Relaxed structures: VMn3Se6

Biaxial strain was applied to VMn3Se6 in the (0001) plane. Positive strain is tensile. Indices refer to the conventional cell of the ordered crystal (R-3). The atoms and the rest of the lattice relaxed, so that the only stress is the imposed one.

VMn3Se6 (R-3), spin-polarized, relaxed in r2SCAN (VASP):
{"group": "R-3", "cell": {"a": 6.443, "c": 17.465}, "sites": [["Mn", "3a", 0, 0, 0], ["Mn", "6c", 0, 0, 0.3245], ["Se", "18f", 0.004, 0.3261, 0.5839], ["V", "3b", 0, 0, 0.5]]}

VMn3Se6 (R-3), spin-polarized, relaxed in PBEsol (VASP):
{"group": "R-3", "cell": {"a": 6.092, "c": 16.633}, "sites": [["Mn", "3a", 0, 0, 0], ["Mn", "6c", 0, 0, 0.3342], ["Se", "18f", 0.0008, 0.6626, 0.5829], ["V", "3b", 0, 0, 0.5]]}

VMn3Se6 (R-3), -1.6% biaxial strain in the (0001) plane, spin-polarized, relaxed in r2SCAN (VASP):
{"group": "R-3", "cell": {"a": 6.339, "c": 17.731}, "sites": [["Mn", "3a", 0, 0, 0], ["Mn", "6c", 0, 0, 0.326], ["Se", "18f", 0.0039, 0.3287, 0.5838], ["V", "3b", 0, 0, 0.5]]}

VMn3Se6 (R-3), -1.6% biaxial strain in the (0001) plane, spin-polarized, relaxed in PBEsol (VASP):
{"group": "R-3", "cell": {"a": 5.995, "c": 16.83}, "sites": [["Mn", "3a", 0, 0, 0], ["Mn", "6c", 0, 0, 0.3348], ["Se", "18f", 0.0004, 0.3398, 0.5831], ["V", "3b", 0, 0, 0.5]]}

VMn3Se6 (R-3), -0.8% biaxial strain in the (0001) plane, spin-polarized, relaxed in r2SCAN (VASP):
{"group": "R-3", "cell": {"a": 6.391, "c": 17.594}, "sites": [["Mn", "3a", 0, 0, 0], ["Mn", "6c", 0, 0, 0.3254], ["Se", "18f", 0.0042, 0.6765, 0.5838], ["V", "3b", 0, 0, 0.5]]}

VMn3Se6 (R-3), -0.8% biaxial strain in the (0001) plane, spin-polarized, relaxed in PBEsol (VASP):
{"group": "R-3", "cell": {"a": 6.044, "c": 16.719}, "sites": [["Mn", "3a", 0, 0, 0], ["Mn", "6c", 0, 0, 0.3344], ["Se", "18f", 0.0007, 0.339, 0.5831], ["V", "3b", 0, 0, 0.5]]}

VMn3Se6 (R-3), +0.8% biaxial strain in the (0001) plane, spin-polarized, relaxed in r2SCAN (VASP):
{"group": "R-3", "cell": {"a": 6.494, "c": 17.345}, "sites": [["Mn", "3a", 0, 0, 0], ["Mn", "6c", 0, 0, 0.3236], ["Se", "18f", 0.0043, 0.3247, 0.584], ["V", "3b", 0, 0, 0.5]]}

VMn3Se6 (R-3), +0.8% biaxial strain in the (0001) plane, spin-polarized, relaxed in PBEsol (VASP):
{"group": "R-3", "cell": {"a": 6.141, "c": 16.568}, "sites": [["Mn", "3a", 0, 0, 0], ["Mn", "6c", 0, 0, 0.334], ["Se", "18f", 0.0007, 0.3371, 0.5828], ["V", "3b", 0, 0, 0.5]]}

VMn3Se6 (R-3), +1.6% biaxial strain in the (0001) plane, spin-polarized, relaxed in r2SCAN (VASP):
{"group": "R-3", "cell": {"a": 6.545, "c": 17.235}, "sites": [["Mn", "3a", 0, 0, 0], ["Mn", "6c", 0, 0, 0.3229], ["Se", "18f", 0.0041, 0.6808, 0.5842], ["V", "3b", 0, 0, 0.5]]}

VMn3Se6 (R-3), +1.6% biaxial strain in the (0001) plane, spin-polarized, relaxed in PBEsol (VASP):
{"group": "R-3", "cell": {"a": 6.19, "c": 16.504}, "sites": [["Mn", "3a", 0, 0, 0], ["Mn", "6c", 0, 0, 0.3337], ["Se", "18f", 0.0006, 0.6647, 0.5827], ["V", "3b", 0, 0, 0.5]]}

VMn3Se6 (R-3), +1.6% biaxial strain in the (0001) plane, other dimensions held, spin-polarized, relaxed in r2SCAN (VASP):
{"group": "R-3", "cell": {"a": 6.545, "c": 17.465}, "sites": [["Mn", "3a", 0, 0, 0], ["Mn", "6c", 0, 0, 0.3232], ["Se", "18f", 0.0037, 0.6818, 0.5849], ["V", "3b", 0, 0, 0.5]]}

VMn3Se6 (R-3), +1.6% biaxial strain in the (0001) plane, other dimensions held, spin-polarized, relaxed in PBEsol (VASP):
{"group": "R-3", "cell": {"a": 6.19, "c": 16.632}, "sites": [["Mn", "3a", 0, 0, 0], ["Mn", "6c", 0, 0, 0.3338], ["Se", "18f", 0.0004, 0.6653, 0.5831], ["V", "3b", 0, 0, 0.5]]}
